Relaxed surfaces of Sr5Ga6O14 (P21/c)

Miller indices refer to the conventional cell with roughly a = 8.1 Å, b = 8.2 Å, c = 10.9 Å, beta = 92.0°. A slab's termination, or an adsorbate's site, needn't be the most stable one. Unless it was free, the lattice is the bulk crystal's, which may come from another functional.

A (21-2) slab (48 Ga, 112 O and 40 Sr atoms), relaxed in r2SCAN with the first 80 atoms held:
200
Lattice="13.341 0 0 4.7154 17.6817 0 0 0 27.72" pbc="T T F"
O 6.646 14.088 11.606
O 10.959 5.067 11.679
Ga 8.369 2.488 11.813
O 17.619 16.165 11.763
O 7.266 16.975 11.847
Sr 11.796 0.861 11.898
Sr 7.483 9.667 11.912
Ga 12.881 17.085 11.926
Ga 2.96 5.477 11.966
Sr 14.227 11.139 12.004
Ga 2.158 1.107 12.091
O 8.541 7.015 12.052
Sr 13.744 7.551 12.094
O 5.605 8.086 12.137
Ga 11.988 13.994 12.098
Sr 13.26 3.962 12.185
Ga 11.187 9.624 12.222
Sr 6.663 5.435 12.277
Sr 15.691 14.241 12.291
Ga 5.981 15.698 12.263
O 11.596 15.808 12.342
Ga 5.777 12.614 12.376
O 14.583 16.618 12.426
O 3.188 10.035 12.51
O 7.5 1.013 12.583
O 3.794 1.786 12.739
O 2.784 7.121 12.819
Ga 4.056 8.441 12.986
Sr 9.915 17.551 12.991
O 0.718 1.58 13.082
O 8.591 3.688 13.24
O 12.823 9.59 13.161
O 4.229 12.951 13.232
Ga 10.294 4.371 13.272
O 9.746 9.977 13.262
O 2.568 4.347 13.406
O 7.049 11.784 13.416
Sr 9.431 12.597 13.636
O 11.579 3.165 13.865
O 11.812 13.41 13.855
Ga 3.852 3.142 13.999
O 5.555 3.825 14.031
O 14.633 12.243 14.04
O 9.116 15.218 14.009
O 6.039 15.605 14.111
O 13.428 5.933 14.19
Sr 8.947 7.643 14.281
Ga 14.805 16.753 14.285
O 11.362 0.392 14.453
O 10.352 5.726 14.532
O 6.646 6.499 14.689
O 4.278 8.576 14.846
O 15.674 15.16 14.762
O 7.266 9.386 14.929
Ga 13.085 12.581 14.896
Sr 7.483 2.078 14.995
Ga 12.881 9.497 15.009
Sr 3.17 10.954 14.981
Ga 7.675 15.57 15.049
Sr 14.227 3.55 15.086
O 13.257 17.108 15.135
O 5.605 0.497 15.219
Ga 11.988 6.405 15.18
Ga 6.874 11.2 15.174
Sr 5.118 17.644 15.177
Ga 11.187 2.036 15.305
Ga 5.981 8.109 15.345
Sr 4.634 14.055 15.268
Sr 2.351 6.652 15.373
O 11.596 8.219 15.425
Sr 11.379 15.528 15.359
Ga 5.777 5.025 15.458
O 14.583 9.03 15.508
O 3.188 2.446 15.592
O 12.216 11.106 15.665
O 8.51 11.879 15.822
O 7.5 17.214 15.901
Ga 4.056 0.852 16.069
Sr 9.915 9.962 16.073
O 5.433 11.673 16.164
O 1.216 1.321 7.821
Sr 4.4 5.091 7.93
O 10.658 9.703 7.977
O 14.562 12.711 8.144
O 8.962 3.311 8.247
O 11.32 15.786 8.154
O 7.186 1.114 8.372
O 5.502 3.282 8.362
O 4.533 12.977 8.411
Ga 10.163 14.482 8.437
O 2.202 4.186 8.51
O 6.532 6.245 8.644
Sr 12.866 11.217 8.551
Ga 7.25 2.978 8.73
O 2.567 6.993 8.726
O 11.061 12.921 8.691
Sr 9.517 0.97 8.847
O 12.861 5.716 8.798
Ga 13.253 0.611 8.862
Sr 11.853 7.807 8.852
Ga 9.168 9.87 8.86
Ga 16.187 12.994 8.943
O 8.479 14.752 8.898
Sr 7.664 17.334 8.922
Ga 8.096 6.877 9.049
Ga 1.438 2.663 9.097
Ga 14.612 5.637 9.149
Sr 13.54 14.707 9.103
Ga 15.527 8.688 9.23
O 5.423 16.578 9.168
Ga 11.303 17.345 9.248
O 7.896 8.689 9.333
Sr 6.593 12.983 9.26
Sr 10.893 4.058 9.358
O 9.794 6.421 9.384
O 16.363 17.618 9.367
O 13.874 9.119 9.645
O 3.706 9.505 9.612
O 15.907 14.756 9.724
O 13.065 2.393 9.867
O 8.727 11.33 9.85
Ga 17.202 15.966 9.925
Sr 5.015 7.53 9.977
O 12.946 16.948 10.086
Ga 10.394 12.066 10.223
O 9.776 17.475 10.244
O 2.471 1.744 10.334
Sr 4.819 2.625 10.587
O 15.989 12.087 10.604
O 7.173 3.339 10.676
O 11.581 10.792 10.796
O 4.42 5.236 10.916
O 9.954 2.14 10.958
O 14.681 5.524 11.019
Ga 3.894 10.836 10.956
O 5.667 11.32 11.007
O 13.385 13.442 11.147
Ga 10.099 6.639 11.275
O 11.359 7.979 11.314
Sr 8.914 15.268 11.334
O 10.295 13.376 11.457
O 12.809 2.045 16.231
O 9.67 2.324 16.217
O 4.208 5.415 16.253
O 13.256 13.817 16.257
Ga 14.973 14.481 16.379
O 6.888 3.968 16.541
O 7.22 14.479 16.508
O 16.283 13.255 16.85
O 11.648 5.762 16.935
O 9.175 7.845 16.918
Sr 9.046 5.036 17.064
Ga 8.465 13.275 17.109
O 5.968 8.188 17.171
O 4.789 16.192 17.246
O 14.441 5.093 17.295
Ga 15.048 9.107 17.34
O 10.155 13.943 17.312
Sr 8.921 0.127 17.35
O 2.871 10.439 17.429
O 11.524 16.53 17.587
O 14.958 15.795 17.692
O 4.207 1.039 17.876
O 2.62 7.5 17.914
Sr 3.142 3.247 18.006
Ga 7.675 7.931 17.99
Ga 12.9 1.716 18.089
Ga 12.741 4.819 18.094
O 13.516 8.514 18.12
Sr 12.169 12.344 18.128
Sr 5.312 10.356 18.191
Sr 11.263 7.866 18.347
Ga 15.991 12.083 18.323
Ga 16.648 16.423 18.331
Sr 7.123 17.068 18.342
Ga 5.742 0.151 18.435
O 1.308 1.497 18.398
Sr 5.064 6.223 18.438
Ga 14.355 6.805 18.429
O 10.361 10.493 18.434
Ga 6.809 3.318 18.454
O 11.49 0.566 18.572
O 7.044 1.428 18.557
O 7.453 6.308 18.663
O 7.794 12.443 18.651
Ga 10.768 15.168 18.671
O 12.144 3.285 18.796
Sr 5.229 14.008 18.752
Ga 8.684 10.889 18.879
O 8.538 3.669 18.951
O 5.19 3.916 18.987
O 7.566 9.512 19.034
O 14.376 12.395 19.009
O 4.174 12.096 19.3
O 9.505 16.412 19.273
O 13.016 6.11 19.424
O 12.051 14.298 19.562
Sr 10.168 2.415 19.693
O 16.846 15.333 19.766
Sr 14.438 14.541 19.867
